Relaxed structures from a DFT study of WCl6 adsorbed on Ru(0001), with a quarter layer of O in hcp hollows (2×2)

They can include metastable forms and reference structures, such as a clean host or a free molecule. Learned potentials proposed many of the starting structures, and made any amorphous part.

A slab (Cl6O4Ru64W), relaxed in r2SCAN+rVV10 with the first 32 atoms held:
75
Lattice="10.788 0 0 -5.394 9.3427 0 0 0 28" pbc="T T F"
Ru 0 1.557 5
Ru 2.697 1.557 5
Ru 5.394 1.557 5
Ru 8.091 1.557 5
Ru -1.349 3.893 5
Ru 1.349 3.893 5
Ru 4.045 3.893 5
Ru 6.743 3.893 5
Ru -2.697 6.229 5
Ru 0 6.229 5
Ru 2.697 6.229 5
Ru 5.394 6.229 5
Ru -4.045 8.564 5
Ru -1.349 8.564 5
Ru 1.349 8.564 5
Ru 4.045 8.564 5
Ru 1.349 0.779 7.126
Ru 4.045 0.779 7.126
Ru 6.743 0.779 7.126
Ru 9.44 0.779 7.126
Ru 0 3.114 7.126
Ru 2.697 3.114 7.126
Ru 5.394 3.114 7.126
Ru 8.091 3.114 7.126
Ru -1.349 5.45 7.126
Ru 1.349 5.45 7.126
Ru 4.045 5.45 7.126
Ru 6.743 5.45 7.126
Ru -2.697 7.786 7.126
Ru 0 7.786 7.126
Ru 2.697 7.786 7.126
Ru 5.394 7.786 7.126
Ru -0.003 1.55 9.224
Ru 5.402 1.551 9.237
Ru -1.319 3.902 9.248
Ru -2.689 6.227 9.211
Ru 2.7 6.229 9.236
Ru -4.017 8.578 9.246
Ru 2.707 1.535 9.261
Ru 8.088 1.526 9.255
Ru 1.334 3.907 9.259
Ru 4.072 3.902 9.27
Ru 6.724 3.908 9.262
Ru 0.007 6.2 9.276
Ru 5.401 6.202 9.265
Ru -1.37 8.581 9.273
Ru 1.374 8.572 9.28
Ru 4.016 8.572 9.254
Ru 1.431 0.744 11.343
Ru 2.687 3.107 11.267
Ru 8.127 3.113 11.264
Ru 0.013 3.194 11.341
Ru 5.387 3.215 11.347
Ru 4.137 5.387 11.349
Ru 6.67 5.407 11.346
Ru -0.025 7.772 11.272
Ru 5.409 7.817 11.268
Ru -2.694 7.883 11.349
Ru 3.949 0.741 11.356
Ru 6.782 0.729 11.383
Ru 9.401 0.755 11.356
Ru -1.257 5.402 11.352
Ru 1.266 5.386 11.354
Ru 2.671 7.838 11.385
O 5.326 1.601 12.475
O 2.706 6.135 12.47
O -2.678 6.237 12.461
O -0.056 1.52 12.667
Cl 8.457 3.037 13.558
Cl 5.455 8.142 13.562
Cl 2.159 8.998 13.557
W 9.665 0.919 14.328
Cl 0.594 2.096 15.275
Cl 8.184 1.711 15.993
Cl 4.479 8.705 16.084

A slab (Cl6O4Ru64W), relaxed in r2SCAN+rVV10 with the first 32 atoms held:
75
Lattice="10.788 0 0 -5.394 9.3427 0 0 0 28" pbc="T T F"
Ru 0 1.557 5
Ru 2.697 1.557 5
Ru 5.394 1.557 5
Ru 8.091 1.557 5
Ru -1.349 3.893 5
Ru 1.349 3.893 5
Ru 4.045 3.893 5
Ru 6.743 3.893 5
Ru -2.697 6.229 5
Ru 0 6.229 5
Ru 2.697 6.229 5
Ru 5.394 6.229 5
Ru -4.045 8.564 5
Ru -1.349 8.564 5
Ru 1.349 8.564 5
Ru 4.045 8.564 5
Ru 1.349 0.779 7.126
Ru 4.045 0.779 7.126
Ru 6.743 0.779 7.126
Ru 9.44 0.779 7.126
Ru 0 3.114 7.126
Ru 2.697 3.114 7.126
Ru 5.394 3.114 7.126
Ru 8.091 3.114 7.126
Ru -1.349 5.45 7.126
Ru 1.349 5.45 7.126
Ru 4.045 5.45 7.126
Ru 6.743 5.45 7.126
Ru -2.697 7.786 7.126
Ru 0 7.786 7.126
Ru 2.697 7.786 7.126
Ru 5.394 7.786 7.126
Ru 0.014 1.55 9.226
Ru 5.396 1.552 9.238
Ru 1.324 3.906 9.246
Ru -2.692 6.229 9.238
Ru 2.701 6.226 9.212
Ru 4.021 8.579 9.246
Ru 2.71 1.528 9.255
Ru 8.092 1.535 9.263
Ru -1.328 3.903 9.262
Ru 4.068 3.906 9.264
Ru 6.723 3.904 9.268
Ru 0.002 6.201 9.274
Ru 5.394 6.203 9.264
Ru -4.013 8.568 9.255
Ru -1.371 8.578 9.275
Ru 1.374 8.576 9.275
Ru 9.364 0.747 11.344
Ru 2.663 3.112 11.266
Ru 8.102 3.108 11.268
Ru -0.01 3.196 11.343
Ru 5.403 3.216 11.346
Ru 1.266 5.41 11.349
Ru 4.127 5.403 11.349
Ru 6.66 5.392 11.346
Ru 0.023 7.773 11.272
Ru 5.379 7.817 11.266
Ru 2.691 7.878 11.349
Ru 4.013 0.733 11.384
Ru 6.847 0.734 11.357
Ru 1.398 0.75 11.358
Ru -1.257 5.383 11.357
Ru -2.673 7.837 11.384
O 5.473 1.601 12.472
O -2.695 6.138 12.472
O 2.692 6.231 12.465
O 0.065 1.52 12.665
Cl 2.346 3.012 13.559
Cl 5.307 8.142 13.559
Cl -2.133 9.019 13.554
W 1.135 0.903 14.323
Cl -0.664 1.94 15.281
Cl 2.511 1.777 16.034
Cl -4.325 8.615 16.032

A slab (Cl6O4Ru64W), relaxed in r2SCAN+rVV10 with the first 32 atoms held:
75
Lattice="10.788 0 0 -5.394 9.3427 0 0 0 28" pbc="T T F"
Ru 0 1.557 5
Ru 2.697 1.557 5
Ru 5.394 1.557 5
Ru 8.091 1.557 5
Ru -1.349 3.893 5
Ru 1.349 3.893 5
Ru 4.045 3.893 5
Ru 6.743 3.893 5
Ru -2.697 6.229 5
Ru 0 6.229 5
Ru 2.697 6.229 5
Ru 5.394 6.229 5
Ru -4.045 8.564 5
Ru -1.349 8.564 5
Ru 1.349 8.564 5
Ru 4.045 8.564 5
Ru 1.349 0.779 7.126
Ru 4.045 0.779 7.126
Ru 6.743 0.779 7.126
Ru 9.44 0.779 7.126
Ru 0 3.114 7.126
Ru 2.697 3.114 7.126
Ru 5.394 3.114 7.126
Ru 8.091 3.114 7.126
Ru -1.349 5.45 7.126
Ru 1.349 5.45 7.126
Ru 4.045 5.45 7.126
Ru 6.743 5.45 7.126
Ru -2.697 7.786 7.126
Ru 0 7.786 7.126
Ru 2.697 7.786 7.126
Ru 5.394 7.786 7.126
Ru 0.007 1.555 9.229
Ru 5.397 1.555 9.236
Ru 6.727 3.91 9.247
Ru -2.693 6.221 9.243
Ru 2.702 6.227 9.224
Ru 1.378 8.564 9.248
Ru 2.699 1.541 9.261
Ru 8.096 1.531 9.251
Ru -1.321 3.895 9.272
Ru 1.335 3.896 9.278
Ru 4.064 3.904 9.252
Ru 0.01 6.197 9.263
Ru 5.4 6.2 9.262
Ru -4.02 8.573 9.266
Ru -1.365 8.565 9.252
Ru 4.021 8.579 9.265
Ru 3.993 0.738 11.329
Ru 6.837 0.717 11.324
Ru 9.357 0.734 11.345
Ru 2.719 3.125 11.332
Ru 8.078 3.102 11.313
Ru 5.398 3.166 11.341
Ru -1.238 5.395 11.341
Ru 1.261 5.407 11.342
Ru -2.687 7.845 11.345
Ru 0.024 7.789 11.255
Ru 5.37 7.808 11.257
Ru 2.688 7.893 11.348
Ru 1.398 0.747 11.358
Ru 0.001 3.208 11.351
Ru 6.682 5.447 11.358
Ru 4.104 5.454 11.358
O -0.05 1.58 12.477
O -2.607 6.196 12.457
O 2.623 6.275 12.475
O 5.463 1.582 12.585
Cl -2.743 9.257 13.317
Cl 5.41 5.431 13.46
Cl 7.8 3.074 13.759
Cl 3.025 3.168 13.779
W 5.409 2.959 14.012
Cl 5.368 1.001 15.236
Cl 5.475 3.987 16.085

A slab (Cl6O4Ru64W), relaxed in r2SCAN+rVV10 with the first 32 atoms held:
75
Lattice="10.788 0 0 -5.394 9.3427 0 0 0 28" pbc="T T F"
Ru 0 1.557 5
Ru 2.697 1.557 5
Ru 5.394 1.557 5
Ru 8.091 1.557 5
Ru -1.349 3.893 5
Ru 1.349 3.893 5
Ru 4.045 3.893 5
Ru 6.743 3.893 5
Ru -2.697 6.229 5
Ru 0 6.229 5
Ru 2.697 6.229 5
Ru 5.394 6.229 5
Ru -4.045 8.564 5
Ru -1.349 8.564 5
Ru 1.349 8.564 5
Ru 4.045 8.564 5
Ru 1.349 0.779 7.126
Ru 4.045 0.779 7.126
Ru 6.743 0.779 7.126
Ru 9.44 0.779 7.126
Ru 0 3.114 7.126
Ru 2.697 3.114 7.126
Ru 5.394 3.114 7.126
Ru 8.091 3.114 7.126
Ru -1.349 5.45 7.126
Ru 1.349 5.45 7.126
Ru 4.045 5.45 7.126
Ru 6.743 5.45 7.126
Ru -2.697 7.786 7.126
Ru 0 7.786 7.126
Ru 2.697 7.786 7.126
Ru 5.394 7.786 7.126
Ru 0.009 1.557 9.228
Ru 5.399 1.558 9.243
Ru -1.317 3.892 9.25
Ru -2.701 6.223 9.214
Ru 2.707 6.229 9.219
Ru -1.365 8.574 9.25
Ru 2.699 1.535 9.275
Ru 8.102 1.53 9.26
Ru 1.325 3.902 9.272
Ru 4.076 3.906 9.261
Ru 6.723 3.888 9.252
Ru 0.002 6.207 9.25
Ru 5.387 6.215 9.258
Ru -4.026 8.577 9.254
Ru 1.37 8.568 9.27
Ru 4.034 8.573 9.272
Ru 6.857 0.722 11.334
Ru 9.357 0.743 11.342
Ru 2.711 3.15 11.287
Ru 8.093 3.128 11.255
Ru -0.01 3.215 11.349
Ru -1.262 5.383 11.318
Ru 1.256 5.415 11.336
Ru 6.685 5.406 11.294
Ru -2.702 7.809 11.345
Ru -0.017 7.768 11.319
Ru 5.41 7.775 11.324
Ru 2.695 7.897 11.337
Ru 1.407 0.776 11.371
Ru 3.985 0.757 11.358
Ru 5.412 3.196 11.393
Ru 4.113 5.427 11.385
O 5.503 1.507 12.454
O -0.071 1.606 12.482
O 2.635 6.301 12.456
O -2.682 6.199 12.579
Cl 3.951 3.85 13.314
Cl 2.693 0.643 13.47
Cl -0.315 7.679 13.767
Cl 5.688 7.708 13.77
W -2.709 7.552 14.023
Cl -2.775 5.578 15.224
Cl -2.656 8.562 16.104

A slab (Cl6O4Ru64W), relaxed in r2SCAN+rVV10 with the first 32 atoms held:
75
Lattice="10.788 0 0 -5.394 9.3427 0 0 0 28" pbc="T T F"
Ru 0 1.557 5
Ru 2.697 1.557 5
Ru 5.394 1.557 5
Ru 8.091 1.557 5
Ru -1.349 3.893 5
Ru 1.349 3.893 5
Ru 4.045 3.893 5
Ru 6.743 3.893 5
Ru -2.697 6.229 5
Ru 0 6.229 5
Ru 2.697 6.229 5
Ru 5.394 6.229 5
Ru -4.045 8.564 5
Ru -1.349 8.564 5
Ru 1.349 8.564 5
Ru 4.045 8.564 5
Ru 1.349 0.779 7.126
Ru 4.045 0.779 7.126
Ru 6.743 0.779 7.126
Ru 9.44 0.779 7.126
Ru 0 3.114 7.126
Ru 2.697 3.114 7.126
Ru 5.394 3.114 7.126
Ru 8.091 3.114 7.126
Ru -1.349 5.45 7.126
Ru 1.349 5.45 7.126
Ru 4.045 5.45 7.126
Ru 6.743 5.45 7.126
Ru -2.697 7.786 7.126
Ru 0 7.786 7.126
Ru 2.697 7.786 7.126
Ru 5.394 7.786 7.126
Ru -0.002 1.54 9.233
Ru 2.7 1.537 9.236
Ru 5.408 1.567 9.226
Ru -1.353 3.898 9.238
Ru 1.357 3.905 9.189
Ru -2.692 6.222 9.244
Ru 8.084 1.551 9.284
Ru 4.051 3.894 9.273
Ru 6.748 3.901 9.258
Ru 0.003 6.206 9.268
Ru 2.701 6.226 9.257
Ru 5.405 6.206 9.263
Ru -4.031 8.56 9.255
Ru -1.368 8.566 9.258
Ru 1.371 8.577 9.258
Ru 4.029 8.554 9.261
Ru -0.02 3.105 11.212
Ru 3.98 0.738 11.312
Ru 9.442 0.737 11.33
Ru 1.406 0.76 11.303
Ru 2.64 3.064 11.276
Ru 5.383 3.189 11.312
Ru 1.251 5.384 11.341
Ru 0.006 7.809 11.288
Ru 5.399 7.794 11.295
Ru -2.681 7.899 11.324
Ru 6.778 0.755 11.388
Ru 8.12 3.089 11.442
Ru -1.272 5.431 11.351
Ru 4.135 5.386 11.373
Ru 6.678 5.424 11.386
Ru 2.679 7.847 11.354
O 2.687 6.159 12.408
O -2.65 6.3 12.448
O 5.309 1.629 12.481
Cl 5.404 6.426 13.323
Cl 1.292 8.542 13.297
O 9.581 0.775 13.445
Cl 1.689 2.003 13.47
W -0.834 2.482 13.528
Cl -0.006 5.105 13.503
Cl 7.782 3.286 13.824
Cl -0.393 2.814 15.789

A slab (Cl6O4Ru64W), relaxed in rev-vdW-DF2 with the first 32 atoms held:
75
Lattice="10.8452 0 0 -5.4226 9.3922 0 0 0 28.1484" pbc="T T F"
Ru 0 1.565 5.027
Ru 2.711 1.565 5.027
Ru 5.423 1.565 5.027
Ru 8.134 1.565 5.027
Ru -1.356 3.914 5.027
Ru 1.356 3.914 5.027
Ru 4.066 3.914 5.027
Ru 6.779 3.914 5.027
Ru -2.711 6.262 5.027
Ru 0 6.262 5.027
Ru 2.711 6.262 5.027
Ru 5.423 6.262 5.027
Ru -4.066 8.609 5.027
Ru -1.356 8.609 5.027
Ru 1.356 8.609 5.027
Ru 4.066 8.609 5.027
Ru 1.356 0.783 7.164
Ru 4.066 0.783 7.164
Ru 6.779 0.783 7.164
Ru 9.49 0.783 7.164
Ru 0 3.131 7.164
Ru 2.711 3.131 7.164
Ru 5.423 3.131 7.164
Ru 8.134 3.131 7.164
Ru -1.356 5.479 7.164
Ru 1.356 5.479 7.164
Ru 4.066 5.479 7.164
Ru 6.779 5.479 7.164
Ru -2.711 7.827 7.164
Ru 0 7.827 7.164
Ru 2.711 7.827 7.164
Ru 5.423 7.827 7.164
Ru 1.366 3.926 9.237
Ru -0.002 1.547 9.28
Ru 2.714 1.547 9.285
Ru 5.436 1.574 9.273
Ru 8.128 1.56 9.333
Ru -1.362 3.918 9.286
Ru 4.073 3.914 9.322
Ru 6.784 3.921 9.307
Ru 0.003 6.24 9.315
Ru 5.433 6.241 9.311
Ru -2.707 6.256 9.294
Ru 2.715 6.26 9.307
Ru -4.053 8.606 9.304
Ru -1.375 8.612 9.305
Ru 1.378 8.621 9.305
Ru 4.051 8.6 9.31
Ru -0.019 3.122 11.27
Ru 2.658 3.082 11.339
Ru 0.004 7.85 11.349
Ru 4.005 0.744 11.372
Ru 9.494 0.743 11.393
Ru 1.411 0.764 11.364
Ru 6.813 0.759 11.445
Ru 5.412 3.205 11.373
Ru 1.261 5.412 11.4
Ru 4.156 5.413 11.432
Ru -1.28 5.46 11.411
Ru 6.714 5.451 11.444
Ru 5.428 7.838 11.357
Ru -2.695 7.938 11.385
Ru 2.695 7.888 11.413
Ru 8.164 3.107 11.498
O 2.704 6.191 12.478
O -2.666 6.332 12.517
O 5.341 1.639 12.551
Cl 5.434 6.479 13.384
Cl 1.287 8.58 13.356
O 9.624 0.78 13.515
Cl 1.691 2.007 13.528
W -0.835 2.5 13.598
Cl -0.005 5.125 13.565
Cl 7.83 3.311 13.89
Cl -0.384 2.846 15.864

A slab (Cl6O4Ru64W), relaxed in vdW-DF2 with the first 32 atoms held:
75
Lattice="11.1785 0 0 -5.5893 9.6809 0 0 0 29.0136" pbc="T T F"
Ru 0 1.613 5.181
Ru 2.795 1.613 5.181
Ru 5.589 1.613 5.181
Ru 8.384 1.613 5.181
Ru -1.398 4.034 5.181
Ru 1.398 4.034 5.181
Ru 4.191 4.034 5.181
Ru 6.987 4.034 5.181
Ru -2.795 6.455 5.181
Ru 0 6.455 5.181
Ru 2.795 6.455 5.181
Ru 5.589 6.455 5.181
Ru -4.191 8.874 5.181
Ru -1.398 8.874 5.181
Ru 1.398 8.874 5.181
Ru 4.191 8.874 5.181
Ru 1.398 0.807 7.384
Ru 4.191 0.807 7.384
Ru 6.987 0.807 7.384
Ru 9.782 0.807 7.384
Ru 0 3.227 7.384
Ru 2.795 3.227 7.384
Ru 5.589 3.227 7.384
Ru 8.384 3.227 7.384
Ru -1.398 5.647 7.384
Ru 1.398 5.647 7.384
Ru 4.191 5.647 7.384
Ru 6.987 5.647 7.384
Ru -2.795 8.068 7.384
Ru 0 8.068 7.384
Ru 2.795 8.068 7.384
Ru 5.589 8.068 7.384
Ru 5.606 1.61 9.544
Ru 1.407 4.05 9.531
Ru -0.002 1.603 9.572
Ru 2.802 1.593 9.569
Ru 8.374 1.615 9.622
Ru -1.4 4.039 9.585
Ru 4.207 4.029 9.613
Ru 6.982 4.034 9.596
Ru -2.781 6.45 9.563
Ru 0.007 6.429 9.614
Ru 5.6 6.449 9.604
Ru 2.795 6.457 9.578
Ru -4.178 8.867 9.593
Ru -1.418 8.872 9.603
Ru 1.428 8.884 9.602
Ru 4.179 8.86 9.596
Ru -0.02 3.223 11.643
Ru 1.472 0.799 11.699
Ru 4.117 0.761 11.715
Ru 9.77 0.779 11.718
Ru 2.744 3.181 11.675
Ru 5.576 3.342 11.736
Ru 4.308 5.563 11.743
Ru 6.894 5.593 11.742
Ru 0.01 8.091 11.696
Ru 5.603 8.092 11.72
Ru -2.784 8.188 11.746
Ru 7.038 0.773 11.784
Ru 8.416 3.213 11.839
Ru -1.313 5.629 11.766
Ru 1.313 5.582 11.768
Ru 2.786 8.134 11.774
O 2.884 6.368 12.834
O -2.827 6.493 12.839
O 5.509 1.691 12.868
Cl 1.317 8.832 13.813
O 9.848 0.914 13.917
Cl 1.69 1.981 14.032
Cl 0.004 5.366 14.028
W -0.853 2.608 14.077
Cl 5.713 7.878 14.076
Cl 8.105 3.474 14.346
Cl -0.386 2.994 16.361
